Relaxed point defects in Sr4Zr2TiO8Se2 (Pc)

Each is one defect in a periodic cell, named by the atoms that it adds and removes. Nearby atoms may have rearranged, and its site needn't be the most stable one. Unless it was free, the lattice is the bulk crystal's, which may come from another functional.

Se in place of one Sr atom (O64Se17Sr31Ti8Zr16, charge -2), loosely relaxed in r2SCAN:
136
Lattice="-2.0763 0 11.5705 -1.0381 -11.7162 5.7852 16.2708 0 -0.0614" pbc="T T T"
O 3.981 -0.26 0.915
Sr 14.098 -1.495 1.119
O 11.784 -2.639 1.79
Sr 1.581 -1.525 1.82
Sr 5.7 -1.427 2.462
O 15.682 -0.108 2.594
Se 6.318 -4.338 2.665
O -0.354 -3.043 2.913
Se 8.916 -1.414 3.053
Sr 9.551 -4.347 3.157
O 3.36 -2.652 3.272
Zr 11.645 -7.32 3.592
Zr 11.623 -1.471 3.554
O 13.645 -1.683 3.726
O 13.673 -7.47 3.777
O 3.263 -5.586 3.788
Sr 13.625 -4.386 4.076
Ti 15.454 -1.491 4.387
O 1.089 -7.208 4.515
O 1.1 -1.322 4.536
Ti -0.803 -7.345 4.607
O 11.353 -9.063 4.692
O 11.373 -3.208 4.708
Sr 1.026 -4.478 4.841
Zr 3.093 -1.463 5.001
Zr 3.052 -7.342 5.077
O 11.448 -6.126 5.282
O 11.404 -0.282 5.262
Sr 5.159 -10.274 5.364
Se 5.82 -7.349 5.44
Sr 5.075 -4.426 5.425
Se 5.788 -1.462 5.468
O 15.134 -0.005 5.486
O 15.25 -8.809 5.604
O 15.088 -5.899 5.647
O -0.98 -2.806 5.721
Se 8.41 -10.277 5.932
Se 8.412 -4.445 5.935
O 2.895 -9.127 6.073
Sr 9.055 -7.352 6.069
Sr 9.009 -1.506 6.052
O 2.84 -3.128 6.193
Zr 11.123 -10.235 6.46
Zr 11.122 -4.396 6.47
O 2.999 -5.99 6.625
O 13.126 -10.12 6.714
O 2.789 -0.223 6.66
O 13.147 -4.205 6.764
Sr 13.116 -1.511 6.906
Sr 13.325 -7.444 7.035
O 0.572 -10.791 7.12
Ti -1.273 -10.399 7.3
O 0.575 -4.343 7.408
Ti -1.323 -4.438 7.492
O 10.855 -8.504 7.59
O 10.79 -2.654 7.57
Sr 0.547 -1.488 7.615
Zr 2.508 -10.253 7.835
Zr 2.534 -4.45 7.944
O 10.882 -11.438 8.16
O 10.874 -5.555 8.188
Sr 4.577 -1.445 8.235
Se 5.301 -10.241 8.344
Sr 4.884 -7.269 8.286
Se 5.283 -4.319 8.424
O 14.666 -0.009 8.418
Se 0.902 -8.239 8.539
O -1.364 -9.052 8.588
O 14.605 -5.736 8.69
O -1.436 -2.984 8.655
Se 7.869 -1.405 8.823
Sr 8.518 -10.207 8.937
Se 7.946 -7.275 8.855
Sr 8.509 -4.341 8.944
O 2.793 -8.348 9.035
O 2.316 -2.639 9.059
Zr 10.566 -1.459 9.324
Zr 10.653 -7.316 9.35
O 12.674 -7.529 9.521
O 12.594 -1.688 9.478
O 2.262 -11.376 9.564
O 2.267 -5.465 9.701
Sr 12.631 -10.176 9.791
Sr 12.535 -4.32 9.838
Ti 14.383 -1.481 10.179
O 0.041 -1.317 10.38
O 10.342 -9.05 10.484
Ti -1.866 -7.163 10.462
Sr 0.025 -4.324 10.546
O 10.308 -3.185 10.493
Sr -0.016 -10.402 10.603
Zr 1.977 -7.249 10.802
Zr 2.062 -1.447 10.795
O -0.087 -6.817 10.944
O 10.376 -0.266 11.029
Sr 4.092 -10.213 11.094
O 10.455 -6.108 11.063
Sr 4.115 -4.41 11.211
Se 4.783 -1.487 11.235
O 13.944 -0.046 11.243
Se 4.786 -7.311 11.298
O 13.788 -5.841 11.494
O -2.031 -2.825 11.51
O -2.042 -8.647 11.571
Se 7.368 -10.282 11.717
Se 7.366 -4.44 11.723
Sr 7.964 -1.5 11.824
O 1.787 -9.016 11.901
Sr 7.999 -7.348 11.856
O 1.803 -3.15 11.975
Zr 10.068 -10.246 12.224
Zr 10.059 -4.375 12.258
O 12.088 -10.106 12.478
O 1.944 -6.091 12.55
O 12.048 -4.099 12.608
Sr 12.06 -7.371 12.788
Ti 13.899 -10.239 13.111
O -0.464 -4.525 13.13
O -0.459 -10.351 13.182
Ti 13.877 -4.404 13.163
O 9.795 -8.523 13.388
Sr -0.47 -7.246 13.475
Zr 1.538 -10.209 13.676
Zr 1.538 -4.406 13.708
O 9.829 -11.435 13.932
O 9.838 -5.582 13.948
Sr 3.644 -7.282 14.048
Se 4.24 -10.227 14.122
O 13.601 -5.81 14.316
O -2.507 -8.914 14.431
Se 6.864 -7.279 14.639
Sr 7.478 -10.21 14.724
O 1.296 -8.498 14.825
O 1.249 -11.434 15.343
Sr 11.52 -10.194 15.58
Sr -1.046 -10.307 16.257

Se in place of one Sr atom (O64Se17Sr31Ti8Zr16, charge -4), loosely relaxed in r2SCAN:
136
Lattice="-2.0763 0 11.5705 -1.0381 -11.7162 5.7852 16.2708 0 -0.0614" pbc="T T T"
O 3.894 -0.15 0.751
Sr 14.194 -1.463 1.132
O 11.797 -2.641 1.774
Sr 1.692 -1.389 1.887
Sr 5.542 -1.384 2.444
Se 6.314 -4.326 2.611
O -0.322 -2.941 2.784
Se 8.907 -1.409 3.045
Sr 9.534 -4.341 3.143
O 3.456 -0.163 3.407
O 3.422 -5.986 3.492
Zr 11.628 -1.472 3.544
Zr 11.667 -7.327 3.578
O 3.147 -3.028 3.576
O 13.64 -1.675 3.697
O 13.68 -7.531 3.78
Sr 13.659 -4.342 4.071
Ti 15.457 -1.417 4.394
O 1.044 -7.093 4.478
Ti -0.806 -7.32 4.644
O 1.073 -1.204 4.559
O 11.343 -9.067 4.685
O 11.333 -3.204 4.68
Sr 1.11 -4.367 4.776
Zr 3.084 -1.45 5.007
Zr 2.961 -7.327 5.189
O 11.447 -6.138 5.278
O 11.427 -0.271 5.255
Sr 5.068 -10.313 5.357
Sr 5.118 -4.438 5.354
Se 5.765 -7.378 5.461
Se 5.802 -1.526 5.486
O -0.953 -2.83 5.627
O 15.027 -0.039 5.557
O -1.009 -8.779 5.73
O 15.011 -5.896 5.666
Se 8.41 -10.282 5.942
Se 8.416 -4.458 5.936
O 2.938 -9.28 5.998
Sr 9.069 -7.365 6.043
O 2.992 -5.378 6.03
Sr 9.004 -1.508 6.039
Zr 11.128 -10.233 6.458
Zr 11.128 -4.385 6.459
O 2.692 -2.761 6.521
O 13.135 -10.089 6.714
O 13.128 -4.149 6.678
Sr 13.129 -1.515 6.939
Sr 13.251 -7.374 7.028
O 0.562 -10.526 7.396
Ti 14.93 -4.433 7.384
O 0.53 -4.321 7.4
Ti -1.298 -10.213 7.461
O 10.847 -8.498 7.579
O 10.785 -2.648 7.567
Sr 0.601 -1.584 7.638
Se 1.87 -7.348 7.802
Zr 2.5 -10.108 7.906
Zr 2.487 -4.556 7.909
O 10.869 -11.422 8.163
O 10.925 -5.57 8.171
Sr 4.418 -1.462 8.225
Sr 5.105 -7.301 8.342
Se 5.277 -10.22 8.376
Se 5.249 -4.351 8.384
O 14.594 -11.706 8.47
O 14.515 -5.706 8.623
O -1.487 -2.943 8.578
O -1.502 -8.964 8.757
Se 7.986 -7.26 8.847
Se 7.861 -1.399 8.82
Sr 8.532 -10.221 8.945
Sr 8.502 -4.322 8.935
O 2.26 -2.793 9.194
Zr 10.578 -1.466 9.344
Zr 10.653 -7.321 9.365
O 12.637 -7.559 9.563
O 12.575 -1.701 9.581
Sr 12.608 -10.212 9.829
O 2.209 -9.305 9.839
O 2.275 -5.366 9.81
Sr 12.598 -4.343 9.871
Ti 14.428 -1.499 10.192
O 0.047 -1.275 10.258
Ti -1.847 -7.316 10.385
O 10.301 -9.06 10.471
O 10.255 -3.208 10.457
Sr 0.063 -10.269 10.641
Zr 2.006 -7.332 10.617
O -0.017 -7.067 10.562
Sr 0.082 -4.446 10.583
Zr 2.041 -1.481 10.793
O 10.377 -0.271 11.047
Sr 4.049 -10.313 11.149
O 10.447 -6.124 11.067
Sr 4.054 -4.445 11.19
Se 4.741 -7.383 11.271
Se 4.766 -1.525 11.259
O 14.056 -0.106 11.343
O 13.923 -5.937 11.455
O -1.931 -2.906 11.454
O -1.981 -8.722 11.584
Se 7.374 -10.291 11.724
Se 7.371 -4.461 11.712
Sr 7.947 -1.504 11.826
Sr 8.015 -7.363 11.858
O 1.914 -11.602 12.159
Zr 10.085 -10.242 12.244
Zr 10.083 -4.367 12.245
O 1.657 -3.013 12.161
O 1.578 -8.663 12.305
O 1.913 -5.959 12.324
O 12.082 -10.033 12.473
O 12.081 -4.085 12.474
Sr 12.123 -7.366 12.799
O -0.491 -10.553 13.204
Ti -2.369 -10.281 13.202
O -0.487 -4.667 13.17
Ti -2.365 -4.379 13.194
O 9.78 -8.503 13.37
Sr -0.36 -7.3 13.456
Zr 1.503 -10.183 13.699
Zr 1.521 -4.494 13.698
O 9.857 -11.44 13.94
O 9.878 -5.578 13.943
Sr 3.392 -7.285 14.006
Se 4.225 -10.201 14.165
O 13.478 -11.696 14.263
O 13.476 -5.711 14.324
O -2.456 -8.923 14.435
Se 6.861 -7.265 14.623
Sr 7.452 -10.199 14.729
O 1.087 -8.71 15.039
O 1.354 -11.642 15.183
Sr 11.597 -10.226 15.644
Sr -0.965 -10.341 16.315

Se in place of one Sr atom (O64Se17Sr31Ti8Zr16, charge +1, atomic moments summing to 0.7 μB), relaxed in r2SCAN:
136
Lattice="-2.0763 0 11.5705 -1.0381 -11.7162 5.7852 16.2708 0 -0.0614" pbc="T T T"
O 3.864 -0.262 0.915
Sr 14.102 -1.478 1.159
O 11.842 -2.694 1.823
Sr 1.561 -1.427 1.886
Sr 5.698 -1.437 2.496
Se 6.331 -4.38 2.594
O 15.671 -0.028 2.665
O -0.435 -3.049 2.9
Se 8.901 -1.412 3.045
Sr 9.556 -4.333 3.124
O 3.378 -2.661 3.28
Zr 11.674 -7.33 3.633
Zr 11.618 -1.475 3.572
O 13.701 -7.574 3.692
O 3.355 -5.61 3.793
O 13.64 -1.68 3.805
Sr 13.578 -4.373 4.053
Ti 15.439 -7.323 4.453
O 1.081 -7.124 4.541
Ti 15.448 -1.456 4.458
O 1.104 -1.309 4.529
O 11.447 -9.081 4.706
O 11.265 -3.183 4.724
Sr 1.018 -4.42 4.772
Zr 3.025 -7.327 5.019
Zr 3.091 -1.461 5.029
O 11.762 -6.024 5.222
O 11.443 -0.219 5.233
Sr 5.098 -10.272 5.374
Sr 5.092 -4.411 5.36
Se 5.767 -7.346 5.487
O 15.097 -5.868 5.541
Se 5.824 -1.518 5.489
O -0.941 -8.652 5.795
O -0.903 -2.786 5.806
Se 8.546 -7.327 5.945
Se 8.426 -4.727 5.92
Se 8.407 -10.014 5.96
Sr 8.998 -1.558 6.047
O 2.816 -9.049 6.162
O 2.829 -3.201 6.151
Zr 11.151 -10.205 6.456
Zr 11.173 -4.428 6.467
O 13.18 -10.185 6.626
O 2.832 -6.131 6.699
O 13.157 -4.06 6.732
O 2.853 -0.28 6.713
Sr 13.074 -1.452 6.936
Sr 13.157 -7.364 6.98
Ti -1.334 -10.279 7.425
O 0.586 -4.56 7.41
Ti -1.324 -4.353 7.433
O 0.577 -10.394 7.45
O 10.729 -2.709 7.59
Sr 0.529 -7.26 7.668
Sr 0.535 -1.391 7.673
O 11.097 -8.666 7.795
Zr 2.575 -10.251 7.93
Zr 2.576 -4.377 7.915
O 10.864 -11.511 8.092
O 11.03 -5.606 8.167
Sr 4.597 -7.289 8.283
Sr 4.68 -1.431 8.271
Se 5.288 -10.207 8.373
O 14.614 -5.828 8.447
Se 5.297 -4.366 8.358
Se 7.945 -7.288 8.566
O -1.523 -8.93 8.685
O -1.397 -3.046 8.729
Se 7.88 -1.409 8.841
Sr 8.555 -4.339 8.947
Sr 8.524 -10.228 8.979
O 2.337 -8.511 9.05
O 2.328 -2.665 9.057
Zr 10.626 -7.322 9.321
Zr 10.591 -1.484 9.349
O 2.316 -11.438 9.609
O 2.336 -5.59 9.59
O 12.625 -1.67 9.567
Sr 12.517 -10.191 9.807
O 12.621 -7.444 9.753
Sr 12.614 -4.373 9.851
O 0.087 -7.189 10.256
Ti -1.84 -1.495 10.309
O 0.073 -1.328 10.323
Ti -1.825 -7.32 10.355
O 10.23 -9.003 10.523
O 10.323 -3.206 10.49
Sr 0.004 -10.306 10.559
Sr 0.042 -4.452 10.575
Zr 2.059 -7.328 10.801
Zr 2.061 -1.47 10.81
O 10.283 -6.13 11.013
O 10.306 -0.271 11.023
Sr 4.158 -10.288 11.179
Sr 4.158 -4.408 11.158
O 14.08 -11.704 11.311
Se 4.802 -7.347 11.292
Se 4.784 -1.464 11.275
O 14.152 -0.028 11.338
O 14.207 -5.847 11.385
O -1.904 -8.655 11.619
O -1.98 -2.82 11.585
Se 7.359 -10.32 11.744
Se 7.356 -4.425 11.701
Sr 8.01 -7.363 11.827
O 1.826 -3.195 11.949
Sr 8.004 -1.435 11.852
O 1.817 -9.046 11.952
Zr 10.058 -4.392 12.234
Zr 10.07 -10.221 12.258
O 12.1 -9.985 12.486
O 1.75 -6.123 12.468
O 12.095 -4.266 12.46
Sr 12.018 -7.315 12.692
O -0.441 -10.448 13.167
Ti -2.351 -10.226 13.193
O -0.449 -4.485 13.243
Ti -2.371 -4.384 13.204
O 9.684 -8.524 13.409
Sr -0.521 -7.233 13.468
Zr 1.534 -10.252 13.695
Zr 1.542 -4.374 13.701
O 9.907 -11.474 13.924
O 9.821 -5.638 13.905
Sr 3.523 -7.295 14.04
O 13.594 -11.704 14.21
Se 4.248 -10.203 14.186
O 13.602 -5.853 14.231
O -2.41 -8.929 14.494
Sr 7.547 -10.219 14.745
O 1.255 -8.53 14.848
Se 6.807 -7.282 14.904
O 1.252 -11.446 15.38
Sr 11.588 -10.244 15.599
Sr -1.029 -10.343 16.355

Se in place of one Sr atom (O64Se17Sr31Ti8Zr16, charge -3, atomic moments summing to 0.8 μB), loosely relaxed in r2SCAN:
136
Lattice="-2.0763 0 11.5705 -1.0381 -11.7162 5.7852 16.2708 0 -0.0614" pbc="T T T"
O 3.906 -0.221 0.816
Sr 14.174 -1.468 1.137
O 11.804 -2.64 1.779
Sr 1.652 -1.404 1.893
Sr 5.588 -1.389 2.463
Se 6.296 -4.329 2.655
O 15.649 -0.008 2.662
O -0.318 -2.964 2.82
Se 8.907 -1.407 3.042
Sr 9.525 -4.343 3.155
O 3.147 -2.966 3.511
O 3.477 -0.088 3.468
Zr 11.657 -7.325 3.582
O 3.397 -5.883 3.594
Zr 11.628 -1.476 3.552
O 13.647 -1.679 3.718
O 13.673 -7.521 3.783
Sr 13.652 -4.352 4.08
Ti 15.463 -1.428 4.402
O 1.061 -7.163 4.485
Ti -0.808 -7.33 4.628
O 1.082 -1.185 4.552
O 11.337 -9.063 4.688
O 11.33 -3.206 4.682
Sr 1.098 -4.436 4.831
Zr 3.077 -1.458 4.999
Zr 2.994 -7.4 5.122
Sr 5.142 -10.314 5.335
O 11.451 -6.135 5.281
O 11.427 -0.27 5.254
Sr 5.019 -4.448 5.381
Se 5.769 -7.367 5.473
Se 5.797 -1.529 5.481
O 15.049 -0.034 5.558
O -1.016 -8.788 5.713
O 15.05 -5.896 5.658
O -0.918 -2.827 5.654
Se 8.411 -10.282 5.941
O 2.926 -9.344 5.91
Se 8.409 -4.461 5.945
Sr 9.073 -7.363 6.047
Sr 8.991 -1.513 6.043
O 2.906 -5.557 6.205
O 2.728 -2.864 6.439
Zr 11.124 -10.233 6.461
Zr 11.124 -4.385 6.462
O 13.132 -10.085 6.715
O 13.137 -4.143 6.67
Sr 13.112 -1.505 6.942
Sr 13.251 -7.38 7.02
O 0.573 -10.541 7.346
Ti -1.299 -10.227 7.436
Ti 14.922 -4.427 7.399
O 0.535 -4.34 7.457
O 10.845 -8.5 7.581
O 10.783 -2.652 7.574
Sr 0.569 -1.542 7.615
Zr 2.525 -10.187 7.822
Se 1.923 -7.374 7.837
Zr 2.49 -4.471 7.994
O 10.874 -11.43 8.159
O 10.937 -5.57 8.174
Sr 4.475 -1.441 8.225
Sr 5.117 -7.282 8.342
Se 5.274 -10.208 8.358
Se 5.247 -4.34 8.396
O 14.498 -5.705 8.627
O -1.484 -2.944 8.598
O -1.477 -8.98 8.738
Se 7.861 -1.402 8.826
Sr 8.536 -10.213 8.945
Se 7.995 -7.257 8.853
Sr 8.516 -4.323 8.939
O 2.29 -2.695 9.119
Zr 10.572 -1.463 9.343
Zr 10.656 -7.322 9.363
O 12.645 -7.574 9.555
O 12.577 -1.696 9.57
O 2.135 -9.168 9.655
Sr 12.607 -10.218 9.821
O 2.252 -5.293 9.871
Sr 12.571 -4.344 9.881
Ti 14.413 -1.496 10.196
O 0.048 -1.284 10.276
Ti -1.857 -7.304 10.378
O 10.305 -9.057 10.474
O 10.265 -3.201 10.472
Sr 0.049 -10.252 10.604
O -0.018 -7.031 10.551
Sr 0.011 -4.417 10.578
Zr 1.995 -7.269 10.686
Zr 2.042 -1.473 10.794
O 10.384 -0.264 11.042
Sr 3.981 -10.303 11.099
O 10.462 -6.116 11.063
Sr 4.115 -4.434 11.229
Se 4.726 -7.39 11.267
Se 4.772 -1.52 11.261
O 14.044 -0.088 11.325
O 13.918 -5.937 11.454
O -1.951 -2.883 11.48
O -1.963 -8.718 11.573
Se 7.367 -10.29 11.715
Se 7.373 -4.459 11.717
Sr 7.959 -1.503 11.828
Sr 8.016 -7.365 11.86
O 1.689 -3.068 12.1
O 1.9 -11.665 12.21
Zr 10.076 -10.242 12.238
O 1.61 -8.743 12.204
Zr 10.08 -4.369 12.256
O 1.892 -6.036 12.411
O 12.084 -10.035 12.462
O 12.082 -4.102 12.504
Sr 12.105 -7.364 12.801
Ti 13.895 -10.269 13.123
O -0.486 -4.664 13.148
O -0.483 -10.52 13.217
Ti -2.37 -4.387 13.217
O 9.78 -8.509 13.375
Sr -0.382 -7.295 13.43
Zr 1.512 -10.197 13.69
Zr 1.508 -4.472 13.698
O 9.862 -11.444 13.934
O 9.872 -5.582 13.944
Sr 3.435 -7.286 14.035
Se 4.244 -10.198 14.116
O 13.504 -11.689 14.255
O 13.51 -5.738 14.339
O -2.467 -8.91 14.418
Se 6.853 -7.263 14.624
Sr 7.45 -10.197 14.722
O 1.192 -8.613 14.947
O 1.346 -11.574 15.238
Sr 11.561 -10.225 15.635
Sr -1.047 -10.355 16.274

Se in place of one Zr atom (O64Se17Sr32Ti8Zr15, charge -2), loosely relaxed in r2SCAN:
136
Lattice="-2.0763 0 11.5705 -1.0381 -11.7162 5.7852 16.2708 0 -0.0614" pbc="T T T"
O 3.893 -0.394 0.941
Sr 14.132 -1.487 1.125
O 11.85 -2.622 1.78
Sr 1.574 -1.459 1.866
Zr 3.593 -4.42 2.178
Sr 5.685 -1.442 2.505
Se 6.3 -4.397 2.609
O 15.645 -0.063 2.623
O -0.337 -3.061 2.894
Se 8.914 -1.387 3.027
Sr 9.498 -4.337 3.132
O 3.339 -2.713 3.252
Zr 11.635 -1.461 3.547
Zr 11.647 -7.316 3.575
O 13.682 -7.541 3.791
O 13.663 -1.681 3.787
O 3.288 -5.583 3.861
Sr 13.634 -4.331 3.994
O 1.092 -7.198 4.523
Ti -0.777 -1.419 4.477
O 1.132 -1.256 4.506
Ti -0.805 -7.326 4.555
O 11.271 -3.198 4.625
O 11.38 -9.06 4.691
Sr 1.045 -4.46 4.802
Zr 3.108 -1.452 5.045
Zr 3.095 -7.355 5.071
O 11.507 -6.107 5.26
O 11.459 -0.265 5.255
Sr 5.136 -4.447 5.4
Sr 5.166 -10.326 5.456
Se 5.817 -1.518 5.499
Se 5.739 -7.369 5.601
O 15.131 -5.846 5.552
O -0.925 -8.674 5.81
O -0.87 -2.747 5.759
Se 8.408 -10.294 5.936
Se 8.415 -4.443 5.921
Sr 9.037 -1.519 6.029
Sr 8.996 -7.366 6.066
O 2.842 -3.199 6.09
O 2.82 -9.106 6.156
Zr 11.128 -4.358 6.419
Zr 11.113 -10.234 6.452
O 13.134 -3.999 6.525
O 13.14 -10.075 6.692
O 2.724 -6.152 6.713
O 2.824 -0.301 6.75
Sr 13.091 -7.376 6.922
Sr 13.114 -1.431 6.924
O 0.572 -10.605 7.317
Ti 14.881 -4.31 7.298
Ti -1.305 -10.298 7.39
O 0.518 -4.483 7.448
O 10.809 -8.503 7.557
O 10.82 -2.642 7.566
Sr 0.53 -1.411 7.64
Sr 0.53 -7.213 7.789
Zr 2.547 -10.296 7.923
Zr 2.55 -4.367 7.925
O 10.96 -5.572 8.116
O 10.923 -11.432 8.151
O 14.343 -5.692 8.339
Sr 4.669 -1.511 8.292
Se 5.264 -10.176 8.402
Se 5.289 -4.421 8.372
Sr 4.285 -7.293 8.536
O -1.485 -2.958 8.642
O -1.378 -9.008 8.678
Se 7.931 -7.255 8.842
Se 7.901 -1.413 8.809
Sr 8.513 -10.184 8.941
Sr 8.498 -4.34 8.925
O 2.017 -8.751 9.006
O 2.312 -2.58 8.997
Zr 10.607 -7.307 9.33
Zr 10.591 -1.459 9.327
O 12.622 -7.6 9.49
O 2.33 -5.412 9.533
O 12.614 -1.646 9.546
O 2.362 -11.513 9.595
Sr 12.622 -10.192 9.798
Sr 12.559 -4.328 9.818
O -0.222 -6.768 10.03
Ti 14.354 -7.225 10.284
Ti -1.844 -1.492 10.273
O 0.07 -1.352 10.339
Sr 0.126 -10.212 10.53
O 10.325 -9.043 10.477
Sr 0.062 -4.414 10.458
O 10.328 -3.189 10.466
Zr 2.078 -1.54 10.835
O 10.48 -6.087 11.026
O 10.374 -0.257 11.024
Sr 4.318 -10.231 11.243
Sr 4.075 -4.608 11.157
O 14.143 -11.67 11.293
Se 4.759 -1.599 11.285
O 14.069 -0.011 11.264
Se 1.693 -7.605 11.371
Se 5.076 -7.372 11.395
O 13.901 -5.819 11.41
O -1.912 -8.606 11.605
O -1.99 -2.808 11.551
Se 7.432 -10.314 11.733
Se 7.403 -4.423 11.703
Sr 7.981 -1.495 11.822
Sr 8.023 -7.355 11.862
O 1.806 -3.305 11.93
Zr 10.105 -10.23 12.224
O 2.297 -9.131 12.179
Zr 10.072 -4.363 12.233
O 12.145 -10.046 12.45
O 12.077 -4.104 12.559
Sr 12.064 -7.334 12.748
O 1.762 -6.367 12.731
O -0.448 -4.596 13.14
Ti 13.904 -4.408 13.119
O -0.37 -10.326 13.163
Ti -2.312 -10.209 13.158
O 9.828 -8.522 13.387
Sr -0.541 -7.294 13.533
Zr 1.587 -10.309 13.821
O 9.922 -11.44 13.929
O 9.899 -5.605 13.913
Sr 3.748 -7.405 14.074
O 13.672 -11.687 14.179
Se 4.322 -10.353 14.309
O 13.582 -5.842 14.252
O -2.467 -8.92 14.47
Sr 7.511 -10.208 14.742
Se 6.893 -7.278 14.658
O 1.285 -8.565 14.89
O 1.258 -11.455 15.464
Sr 11.555 -10.215 15.596
Sr -1.036 -10.344 16.35

Se in place of one Zr atom (O64Se17Sr32Ti8Zr15, charge -1, atomic moments summing to 0.7 μB), loosely relaxed in r2SCAN:
136
Lattice="-2.0763 0 11.5705 -1.0381 -11.7162 5.7852 16.2708 0 -0.0614" pbc="T T T"
O 3.886 -0.358 0.914
Sr 14.131 -1.493 1.136
O 11.844 -2.639 1.793
Sr 1.551 -1.41 1.863
Zr 3.6 -4.376 2.159
Sr 5.705 -1.423 2.483
Se 6.305 -4.359 2.598
O 15.653 -0.05 2.627
O -0.322 -3.068 2.894
Se 8.911 -1.406 3.042
Sr 9.531 -4.34 3.141
O 3.333 -2.695 3.238
Zr 11.642 -7.328 3.593
Zr 11.629 -1.473 3.556
O 13.677 -7.533 3.822
O 3.326 -5.6 3.801
O 13.667 -1.692 3.785
Sr 13.63 -4.353 4.022
O 1.103 -7.189 4.509
Ti -0.787 -1.443 4.488
O 1.127 -1.256 4.5
Ti -0.804 -7.332 4.576
O 11.361 -9.07 4.696
O 11.305 -3.209 4.653
Sr 1.037 -4.47 4.808
Zr 3.098 -1.447 5.027
Zr 3.089 -7.348 5.052
O 11.473 -6.12 5.275
O 11.451 -0.27 5.259
Sr 5.189 -10.306 5.4
Sr 5.149 -4.419 5.391
Se 5.799 -1.48 5.481
Se 5.761 -7.356 5.563
O 15.143 -5.851 5.573
O -0.916 -8.666 5.84
O -0.868 -2.777 5.767
Se 8.397 -10.305 5.93
Se 8.404 -4.439 5.923
Sr 9.023 -1.507 6.041
O 2.842 -9.107 6.11
Sr 8.998 -7.373 6.075
O 2.829 -3.18 6.12
Zr 11.119 -4.367 6.44
Zr 11.104 -10.242 6.457
O 13.14 -4.072 6.589
O 13.138 -10.065 6.686
O 2.773 -6.139 6.7
O 2.825 -0.236 6.688
Sr 13.104 -1.457 6.938
Sr 13.091 -7.368 6.95
Ti 14.904 -4.35 7.329
O 0.584 -10.501 7.383
Ti -1.323 -10.275 7.408
O 0.55 -4.528 7.465
O 10.792 -8.517 7.571
O 10.818 -2.649 7.581
Sr 0.515 -1.405 7.651
Zr 2.58 -10.266 7.901
Sr 0.565 -7.237 7.865
Zr 2.566 -4.379 7.94
O 10.947 -5.583 8.136
O 10.925 -11.446 8.156
Sr 4.656 -1.458 8.268
Se 5.303 -10.212 8.371
Sr 4.496 -7.302 8.406
O 14.445 -5.747 8.406
Se 5.294 -4.374 8.352
O -1.426 -9.001 8.713
O -1.466 -2.991 8.657
Se 7.889 -7.257 8.845
Se 7.879 -1.416 8.819
Sr 8.505 -10.191 8.939
Sr 8.501 -4.346 8.938
O 2.3 -8.645 8.993
O 2.327 -2.596 8.997
Zr 10.591 -7.32 9.339
Zr 10.582 -1.468 9.342
O 12.595 -7.607 9.509
O 2.346 -11.48 9.578
O 2.332 -5.459 9.581
O 12.613 -1.653 9.569
Sr 12.583 -10.22 9.825
Sr 12.562 -4.346 9.832
O -0.198 -6.974 10.185
Ti 14.334 -7.292 10.316
Ti -1.842 -1.494 10.278
O 0.077 -1.325 10.316
Sr 0.062 -10.234 10.547
O 10.297 -9.048 10.494
Sr 0.03 -4.513 10.506
O 10.316 -3.202 10.477
Zr 2.064 -1.527 10.817
O 10.453 -6.106 11.045
O 10.381 -0.267 11.041
Sr 4.143 -10.241 11.149
Sr 4.134 -4.506 11.145
Se 2.122 -7.407 11.159
O 14.131 -11.701 11.306
Se 4.762 -1.545 11.261
O 14.098 -0.021 11.3
Se 5.025 -7.373 11.374
O 13.917 -5.848 11.416
O -1.963 -2.821 11.553
Se 7.388 -10.304 11.725
O -1.973 -8.663 11.657
Se 7.383 -4.438 11.715
Sr 7.976 -1.512 11.834
Sr 8.087 -7.357 11.864
O 1.806 -3.284 11.914
O 1.888 -9.007 12.001
Zr 10.076 -10.246 12.237
Zr 10.073 -4.371 12.245
O 12.109 -10.076 12.48
O 1.841 -6.324 12.581
O 12.085 -4.121 12.552
Sr 12.054 -7.345 12.773
O -0.429 -4.639 13.134
O -0.417 -10.367 13.199
Ti -2.35 -10.218 13.185
Ti -2.362 -4.417 13.186
O 9.819 -8.531 13.403
Sr -0.527 -7.291 13.501
Zr 1.551 -10.278 13.79
O 9.88 -11.453 13.938
O 9.895 -5.615 13.925
Sr 3.722 -7.329 14.126
O 13.629 -11.709 14.203
Se 4.266 -10.26 14.17
O 13.591 -5.845 14.257
O -2.486 -8.933 14.502
Se 6.879 -7.276 14.645
Sr 7.489 -10.211 14.732
O 1.298 -8.529 14.847
O 1.267 -11.444 15.407
Sr 11.541 -10.235 15.604
Sr -1.052 -10.342 16.354
